Relaxed structures: F-43m ErNiSb(110) on Pnma LaYO3(001)

2 cells of ErNiSb(110) on 1 of LaYO3(001), with [001] along [100]; the film is strained by −2.8% and −4.0% in the plane and +2.6% along its normal. The learned potential PET-MAD placed the film on the substrate, for up to three pairs of terminations. DFT then relaxed up to 6 Å on each side of the interface, with the rest of the substrate held and the rest of the film rigid, and the same atoms of each slab alone.

The interface (20 Er, 14 La, 20 Ni, 42 O, 20 Sb and 14 Y atoms), relaxed in r2SCAN+rVV10:
130
Lattice="6.0746 0 0 0 8.4871 0 0 0 56" pbc="T T F"
O 2.26 0.183 7.056
O 2.263 4.059 7.06
O 0.551 6.366 7.468
La 2.94 6.367 7.583
La 3.257 2.121 7.763
Y 0.226 4.265 7.918
Y 0.224 8.466 7.919
O 5.654 2.121 8.06
O 4.305 7.842 8.95
O 4.309 4.893 8.956
O 1.014 4.527 9.876
O 1.011 8.207 9.876
O 2.721 2.122 10.002
La 5.748 6.364 10.638
Y 3.072 4.263 10.733
Y 3.071 8.466 10.734
La 0.363 2.122 10.913
O 3.391 6.366 11.518
O 4.896 0.587 11.891
O 4.896 3.657 11.891
O 1.859 0.587 12.573
O 1.859 3.657 12.573
O 0.364 6.365 12.935
La 3.339 2.122 13.606
Y 0 0 13.699
Y 0 4.244 13.699
La 2.735 6.365 13.792
O 5.711 2.122 14.463
O 4.215 4.83 14.825
O 4.215 7.901 14.825
O 1.178 4.83 15.506
O 1.178 7.901 15.506
O 2.674 2.122 15.869
La 5.772 6.365 16.54
Y 3.037 0 16.633
Y 3.037 4.244 16.633
La 0.302 2.122 16.726
O 3.401 6.365 17.396
O 4.896 0.587 17.759
O 4.896 3.657 17.759
O 1.859 0.587 18.44
O 1.859 3.657 18.44
O 0.364 6.365 18.803
La 3.339 2.122 19.473
Y 0 0 19.566
Y 0 4.244 19.566
La 2.735 6.365 19.66
O 5.711 2.122 20.33
O 4.215 4.83 20.693
O 4.215 7.901 20.693
O 1.177 4.844 21.364
O 1.174 7.891 21.367
O 2.686 2.122 21.767
Y 3.024 0.011 22.457
Y 3.023 4.234 22.456
La 5.809 6.366 22.473
La 0.236 2.119 22.674
O 3.384 6.366 23.112
O 4.844 0.526 23.759
O 4.838 3.705 23.76
O 1.704 0.568 24.226
O 1.696 3.675 24.223
O 0.341 6.361 24.754
La 3.212 2.129 25.197
La 2.841 6.37 25.341
Y 0.003 4.243 25.638
Y 0.006 8.478 25.631
O 5.294 2.117 26.226
O 4.197 4.887 26.622
O 4.219 7.858 26.664
Ni 2.659 4.194 27.625
Ni 2.603 8.453 27.605
Sb 1.299 6.319 28.215
Er 4.584 2.049 28.318
Sb 1.572 2.086 28.257
Er 4.399 6.348 28.31
Er 1.782 4.205 30.46
Er 1.784 8.443 30.457
Ni 0.182 2.081 30.554
Sb 4.778 4.204 30.592
Ni 0.166 6.322 30.575
Sb 4.784 8.441 30.614
Sb 1.709 2.08 32.774
Er 4.774 2.083 32.826
Ni 3.207 4.198 32.793
Sb 1.706 6.324 32.77
Er 4.768 6.32 32.828
Ni 3.208 8.448 32.797
Ni 0.189 2.08 35.061
Er 1.745 4.202 35.061
Sb 4.753 4.201 35.06
Ni 0.189 6.324 35.061
Er 1.745 8.445 35.061
Sb 4.753 8.445 35.06
Sb 1.715 2.079 37.328
Er 4.783 2.08 37.33
Ni 3.226 4.202 37.329
Sb 1.715 6.323 37.328
Er 4.783 6.324 37.33
Ni 3.226 8.445 37.329
Ni 0.189 2.08 39.598
Er 1.745 4.202 39.598
Sb 4.753 4.201 39.597
Ni 0.189 6.324 39.598
Er 1.745 8.445 39.598
Sb 4.753 8.445 39.597
Sb 1.715 2.079 41.865
Er 4.783 2.08 41.866
Ni 3.226 4.202 41.866
Sb 1.715 6.323 41.865
Er 4.783 6.324 41.866
Ni 3.226 8.445 41.866
Ni 0.189 2.08 44.134
Er 1.745 4.202 44.135
Sb 4.753 4.201 44.133
Ni 0.189 6.324 44.134
Er 1.745 8.445 44.135
Sb 4.753 8.445 44.133
Sb 1.725 2.079 46.443
Er 4.779 2.079 46.421
Ni 3.199 4.201 46.433
Sb 1.725 6.323 46.443
Er 4.779 6.322 46.421
Ni 3.199 8.444 46.433
Ni 0.139 2.077 48.536
Ni 0.139 6.321 48.536
Er 1.785 4.203 48.77
Sb 4.796 4.198 48.821
Er 1.785 8.446 48.77
Sb 4.796 8.441 48.821

The strained slab of F-43m ErNiSb(110) alone (20 Er, 20 Ni and 20 Sb atoms), relaxed in r2SCAN+rVV10:
60
Lattice="6.0746 0 0 0 8.4871 0 0 0 34.56" pbc="T T F"
Sb 1.744 2.083 6.976
Sb 1.744 6.326 6.976
Er 4.804 2.083 7.106
Er 4.804 6.326 7.106
Ni 3.227 4.204 7.308
Ni 3.227 8.448 7.308
Ni 0.171 2.083 9.374
Er 1.773 4.205 9.352
Sb 4.798 4.205 9.357
Ni 0.171 6.326 9.374
Er 1.774 8.448 9.352
Sb 4.798 8.448 9.357
Sb 1.733 2.083 11.626
Er 4.797 2.083 11.623
Ni 3.256 4.205 11.636
Sb 1.733 6.327 11.626
Er 4.797 6.326 11.624
Ni 3.256 8.448 11.636
Ni 0.213 2.083 13.889
Er 1.77 4.205 13.89
Sb 4.777 4.205 13.888
Ni 0.213 6.327 13.889
Er 1.77 8.449 13.89
Sb 4.777 8.448 13.888
Sb 1.74 2.083 16.157
Er 4.807 2.084 16.158
Ni 3.251 4.205 16.157
Sb 1.74 6.326 16.157
Er 4.807 6.327 16.158
Ni 3.251 8.449 16.157
Ni 0.213 2.083 18.426
Er 1.77 4.205 18.426
Sb 4.777 4.205 18.425
Ni 0.213 6.327 18.426
Er 1.77 8.449 18.426
Sb 4.777 8.448 18.425
Sb 1.74 2.083 20.693
Er 4.807 2.084 20.695
Ni 3.251 4.205 20.694
Sb 1.74 6.326 20.693
Er 4.807 6.327 20.695
Ni 3.251 8.449 20.694
Ni 0.213 2.083 22.962
Er 1.77 4.205 22.963
Sb 4.777 4.205 22.962
Ni 0.213 6.327 22.962
Er 1.77 8.449 22.963
Sb 4.777 8.448 22.962
Er 4.803 2.082 25.249
Er 4.803 6.326 25.249
Sb 1.749 2.083 25.271
Ni 3.224 4.204 25.261
Sb 1.749 6.326 25.271
Ni 3.224 8.448 25.261
Ni 0.163 2.081 27.365
Ni 0.163 6.324 27.365
Er 1.809 4.206 27.598
Sb 4.82 4.201 27.649
Er 1.809 8.45 27.598
Sb 4.82 8.445 27.649
